Relaxed structures: In0.6875Ga0.3125As/Al0.3125Ga0.6875As0.5Sb0.5 on InP(001)

Each layer is strained to the substrate's lattice, and an alloy is one quasirandom cell.

A superlattice of the two layers (Al9As36Ga21In18Sb12), relaxed in r2SCAN:
96
Lattice="8.3226 0 0 0 8.3226 0 0 0 35.733" pbc="T T T"
Ga 4.181 0.012 0.664
In 0.012 4.094 0.744
In 4.156 4.154 0.678
In 8.306 0.072 0.771
As 2.217 0.02 2.172
As 6.105 0.029 2.197
As 6.226 4.135 2.243
As 2.104 4.144 2.265
In 6.203 6.244 3.745
In 2.149 2.069 3.821
In 6.179 2.083 3.829
In 2.128 6.257 3.776
As 0.003 2.069 5.313
As 8.308 6.258 5.263
As 4.185 6.146 5.392
As 4.161 2.184 5.48
Ga 4.178 4.198 6.891
In 8.298 4.185 6.858
In 4.183 8.296 6.873
In 8.293 8.304 6.861
As 2.178 4.265 8.311
As 6.137 4.166 8.4
As 2.075 8.226 8.373
As 6.238 0.002 8.463
In 2.11 2.091 9.783
Ga 6.196 2.082 9.797
Ga 2.117 6.241 9.778
Ga 6.207 6.244 9.789
As 0.004 6.221 11.072
As 8.22 2.101 11.167
As 4.158 6.327 11.205
As 4.247 1.989 11.292
In 4.182 4.181 12.72
In 8.298 4.192 12.703
Ga 4.173 8.299 12.71
In 8.315 8.293 12.671
As 2.072 4.165 14.235
As 2.168 8.31 14.16
As 6.156 8.288 14.16
As 6.246 4.185 14.283
In 6.241 2.044 15.747
In 2.083 2.07 15.766
In 2.104 6.243 15.795
In 6.215 6.271 15.814
As 4.174 2.091 17.333
As 8.312 2.076 17.352
As 4.162 6.24 17.41
As 8.317 6.238 17.362
Ga 4.161 0.04 18.692
Ga 4.228 4.133 18.735
Ga 8.248 4.16 18.74
Al 8.319 8.317 18.676
Sb 2.087 4.14 20.245
As 6.228 4.134 20.184
Sb 2.088 0.026 20.258
Sb 6.232 0.014 20.25
Al 6.151 6.11 21.646
Al 6.238 2.2 21.728
Ga 2.181 6.242 21.772
Al 2.078 2.086 21.876
As 4.201 2.115 23.149
As 8.278 2.128 23.163
As 4.207 6.203 23.156
Sb 8.298 6.217 23.187
Ga 4.261 0.003 24.481
Ga 8.212 0.116 24.581
Ga 4.172 4.152 24.57
Al 8.32 4.05 24.686
Sb 2.105 0.026 26.001
As 6.206 0.037 25.986
As 2.12 4.112 25.974
As 6.21 4.13 25.976
Ga 6.234 6.234 27.291
Ga 6.149 2.097 27.397
Ga 2.087 6.107 27.391
Ga 2.196 2.195 27.501
As 4.207 2.133 28.9
Sb 8.3 2.134 28.921
Sb 4.195 6.209 28.906
Sb 8.286 6.178 28.906
Ga 4.166 0.12 30.285
Ga 4.273 4.059 30.431
Al 0.001 8.313 30.407
Ga 8.199 4.159 30.58
Sb 2.132 0.047 31.91
Sb 6.194 0.027 31.911
Sb 2.133 4.128 31.96
As 6.174 4.116 32.007
Al 6.097 6.165 33.377
Ga 2.245 6.269 33.438
Al 6.217 2.136 33.496
Al 2.098 2.064 33.586
As 8.301 2.081 34.833
Sb 0.002 6.247 34.782
As 4.178 1.997 34.916
As 4.19 6.324 34.926
